Relaxed structures: Fm-3m BaF2(110) on Fm-3m Cs2GeF6(110)

2 cells of BaF2(110) on 1 of Cs2GeF6(110), with [001] along [1-10]; the film is strained by +1.5% and +1.5% in the plane and −1.2% along its normal. The learned potential PET-MAD placed the film on the substrate, for up to three pairs of terminations. DFT then relaxed up to 6 Å on each side of the interface, with the rest of the substrate held and the rest of the film rigid, and the same atoms of each slab alone.

The interface (18 Ba, 12 Cs, 72 F and 6 Ge atoms), relaxed in r2SCAN+rVV10:
108
Lattice="6.248 0 0 0 8.8361 0 0 0 50.4" pbc="T T F"
F 1.801 4.42 6.562
F 4.445 4.424 6.563
Cs 0.003 2.293 7.786
F 3.124 2.612 7.815
Ge 3.123 4.421 7.767
F 3.121 6.228 7.819
Cs 0.002 6.547 7.796
F 1.851 4.418 9.083
F 4.396 4.419 9.085
F 1.265 0 9.622
F 4.981 0.001 9.62
Ge 0.001 0.002 10.913
F 6.247 1.806 10.905
Cs 3.125 2.222 10.912
Cs 3.126 6.615 10.914
F 6.247 7.032 10.9
F 1.282 0 12.19
F 4.966 0 12.19
F 1.842 4.418 12.75
F 4.406 4.418 12.75
Cs 0 2.209 14.032
F 3.124 2.605 14.032
Ge 3.124 4.418 14.032
F 3.124 6.231 14.032
Cs 0 6.627 14.032
F 1.842 4.418 15.314
F 4.406 4.418 15.314
F 1.282 0 15.874
F 4.966 0 15.874
Ge 0 0 17.156
F 0 1.813 17.156
Cs 3.124 2.209 17.156
Cs 3.124 6.627 17.156
F 0 7.023 17.156
F 1.282 0 18.438
F 4.966 0 18.438
F 1.842 4.418 18.998
F 4.406 4.418 18.998
Cs 0 2.253 20.193
Cs 0 6.581 20.192
F 3.124 2.62 20.296
Ge 3.124 4.418 20.294
F 3.124 6.215 20.299
F 1.854 4.415 21.588
F 4.395 4.415 21.588
F 1.296 8.834 21.909
F 4.954 8.834 21.912
Ge 0.002 8.831 23.142
F 0.003 1.798 23.209
F 0.002 7.028 23.202
Cs 3.127 2.212 23.634
Cs 3.127 6.595 23.675
F 1.294 8.827 24.427
F 4.962 8.828 24.43
F 1.503 2.249 26.614
F 4.762 2.249 26.617
F 1.506 6.535 26.604
F 4.758 6.536 26.606
Ba 0.008 4.391 26.727
Ba 0.007 8.812 26.761
Ba 3.132 2.188 28.697
Ba 3.132 6.596 28.696
F 1.568 4.393 28.77
F 4.695 4.394 28.771
F 1.607 8.809 28.802
F 4.656 8.809 28.803
F 1.556 2.187 30.91
F 4.708 2.187 30.91
Ba 0.008 4.392 30.939
F 1.556 6.596 30.91
F 4.707 6.597 30.91
Ba 0.008 8.81 30.94
Ba 3.132 2.183 33.07
F 1.584 4.391 33.069
F 4.679 4.393 33.07
Ba 3.132 6.601 33.07
F 1.584 8.809 33.069
F 4.679 8.811 33.07
F 1.555 2.184 35.22
F 4.708 2.182 35.22
Ba 0.008 4.392 35.22
F 1.555 6.602 35.22
F 4.708 6.6 35.22
Ba 0.008 8.81 35.22
Ba 3.132 2.183 37.371
F 1.584 4.391 37.371
F 4.679 4.393 37.371
Ba 3.132 6.601 37.371
F 1.584 8.809 37.371
F 4.679 8.811 37.371
F 1.563 2.181 39.543
F 4.706 2.18 39.541
Ba 0.008 4.392 39.507
F 1.563 6.599 39.543
F 4.706 6.598 39.541
Ba 0.008 8.81 39.507
F 1.574 4.388 41.679
F 4.69 4.388 41.68
F 1.574 8.806 41.679
F 4.69 8.806 41.68
Ba 3.133 2.179 41.766
Ba 3.133 6.597 41.766
Ba 0.009 4.385 43.701
Ba 0.009 8.803 43.701
F 1.435 2.176 43.782
F 4.83 2.176 43.784
F 1.435 6.594 43.782
F 4.83 6.594 43.784

The strained slab of Fm-3m BaF2(110) alone (18 Ba and 36 F atoms), relaxed in r2SCAN+rVV10:
54
Lattice="6.248 0 0 0 8.8361 0 0 0 30.24" pbc="T T F"
F 1.433 2.178 6.555
F 4.829 2.175 6.555
Ba 0.008 4.387 6.637
F 1.432 6.594 6.556
F 4.83 6.596 6.556
Ba 0.007 8.804 6.64
Ba 3.131 2.179 8.573
Ba 3.131 6.596 8.573
F 1.575 4.388 8.662
F 4.688 4.389 8.661
F 1.575 8.806 8.662
F 4.687 8.806 8.661
F 1.56 2.182 10.802
F 4.702 2.181 10.802
Ba 0.006 4.389 10.835
F 1.559 6.599 10.801
F 4.702 6.599 10.802
Ba 0.006 8.807 10.835
Ba 3.13 2.183 12.971
F 1.582 4.391 12.971
F 4.677 4.393 12.971
Ba 3.13 6.601 12.971
F 1.582 8.809 12.971
F 4.677 8.811 12.971
F 1.553 2.184 15.122
F 4.706 2.182 15.121
Ba 0.006 4.392 15.121
F 1.553 6.602 15.122
F 4.706 6.599 15.121
Ba 0.006 8.81 15.121
Ba 3.13 2.183 17.272
F 1.582 4.391 17.272
F 4.677 4.393 17.272
Ba 3.13 6.601 17.272
F 1.582 8.809 17.272
F 4.677 8.811 17.272
F 1.562 2.181 19.444
F 4.704 2.18 19.443
Ba 0.006 4.392 19.409
F 1.562 6.599 19.444
F 4.704 6.598 19.443
Ba 0.006 8.81 19.409
F 1.572 4.388 21.58
F 4.689 4.388 21.582
F 1.572 8.806 21.58
F 4.689 8.806 21.582
Ba 3.131 2.179 21.667
Ba 3.131 6.597 21.667
Ba 0.007 4.385 23.602
Ba 0.007 8.803 23.602
F 1.433 2.176 23.683
F 4.828 2.176 23.685
F 1.433 6.594 23.683
F 4.828 6.594 23.685
